Relaxed surfaces of Mo2ReSi (P42/mmc)

Miller indices refer to the conventional cell with roughly a = 4.9 Å, c = 4.9 Å. A slab's termination, or an adsorbate's site, needn't be the most stable one. Unless it was free, the lattice is the bulk crystal's, which may come from another functional.

A (211) slab (16 Mo, 8 Re and 8 Si atoms), relaxed in RPBE:
32
Lattice="6.9612 0 0 -0.1033 8.504 0 0 0 21.5787" pbc="T T F"
Mo 2.796 3.775 7.518
Re 0.603 7.969 7.576
Mo 3.412 0.6 7.807
Si 5.322 2.774 7.824
Mo -0.025 4.926 7.807
Si 5.043 7.007 7.831
Mo 1.041 2.245 8.283
Re 2.379 6.465 8.336
Mo 6.197 0.71 9.29
Re 4.228 4.972 9.331
Mo 3.541 2.034 9.754
Si 1.676 4.228 9.822
Mo 6.851 6.273 9.774
Si 1.695 8.495 9.817
Re 6.019 3.504 10.32
Mo 4.344 7.762 10.327
Re 0.942 2.11 11.259
Mo 2.514 6.355 11.251
Si 5.285 1.386 11.757
Mo 3.42 3.58 11.825
Si 5.163 5.623 11.761
Mo 0.007 7.844 11.804
Re 2.733 0.642 12.248
Mo 0.765 4.904 12.288
Re 4.479 7.653 13.243
Mo 5.92 3.369 13.295
Si 1.815 7.111 13.748
Mo 0.025 0.688 13.771
Si 1.639 2.84 13.755
Mo 3.549 5.014 13.772
Re 6.255 6.149 14.003
Mo 4.165 1.838 14.061

A (211) slab with N added as an adsorbate (16 Mo, 1 N, 8 Re and 8 Si atoms), relaxed in RPBE with the first 16 atoms held:
33
Lattice="6.9612 0 0 -0.1033 8.504 0 0 0 21.5787" pbc="T T F"
Mo 2.796 3.775 6.268
Re 0.603 7.969 6.326
Mo 3.412 0.6 6.557
Si 5.322 2.774 6.574
Mo -0.025 4.926 6.557
Si 5.043 7.007 6.581
Mo 1.041 2.245 7.033
Re 2.379 6.465 7.086
Mo 6.197 0.71 8.04
Re 4.228 4.972 8.081
Mo 3.541 2.034 8.504
Mo 6.851 6.273 8.524
Si 1.676 4.228 8.572
Si 1.695 8.495 8.567
Re 6.019 3.504 9.07
Mo 4.344 7.762 9.077
Re 0.935 2.115 10.024
Mo 2.525 6.341 10.01
Si 5.285 1.378 10.494
Si 5.169 5.623 10.513
Mo 0.006 7.828 10.538
Mo 3.426 3.569 10.592
Re 2.721 0.624 10.964
Mo 0.78 4.884 11.042
Re 4.493 7.685 11.999
Mo 5.934 3.282 12.126
Mo 0.041 0.653 12.521
Si 1.675 2.813 12.496
Si 1.799 7.089 12.484
Mo 3.599 5.015 12.58
Mo 4.143 1.71 12.828
Re 6.224 6.085 12.812
N 5.317 4.6 13.628

A (211) slab with N added as an adsorbate (16 Mo, 1 N, 8 Re and 8 Si atoms), relaxed in RPBE with the first 16 atoms held:
33
Lattice="6.9612 0 0 -0.1033 8.504 0 0 0 21.5787" pbc="T T F"
Mo 2.796 3.775 6.268
Re 0.603 7.969 6.326
Mo 3.412 0.6 6.557
Si 5.322 2.774 6.574
Mo -0.025 4.926 6.557
Si 5.043 7.007 6.581
Mo 1.041 2.245 7.033
Re 2.379 6.465 7.086
Mo 6.197 0.71 8.04
Re 4.228 4.972 8.081
Mo 3.541 2.034 8.504
Mo 6.851 6.273 8.524
Si 1.676 4.228 8.572
Si 1.695 8.495 8.567
Re 6.019 3.504 9.07
Mo 4.344 7.762 9.077
Re 0.938 2.097 9.971
Mo 2.526 6.355 9.985
Si 5.157 5.594 10.533
Mo -0.013 7.831 10.546
Si 5.256 1.392 10.574
Mo 3.413 3.548 10.598
Re 2.685 0.611 11.008
Mo 0.806 4.892 11.033
Mo 5.995 3.394 12.05
Re 4.45 7.653 11.996
Si 1.594 2.755 12.444
Mo -0.002 0.644 12.531
Si 1.835 7.08 12.505
Mo 3.625 4.977 12.649
Re 6.311 6.238 12.739
Mo 4.01 1.904 12.891
N 4.728 3.654 13.597
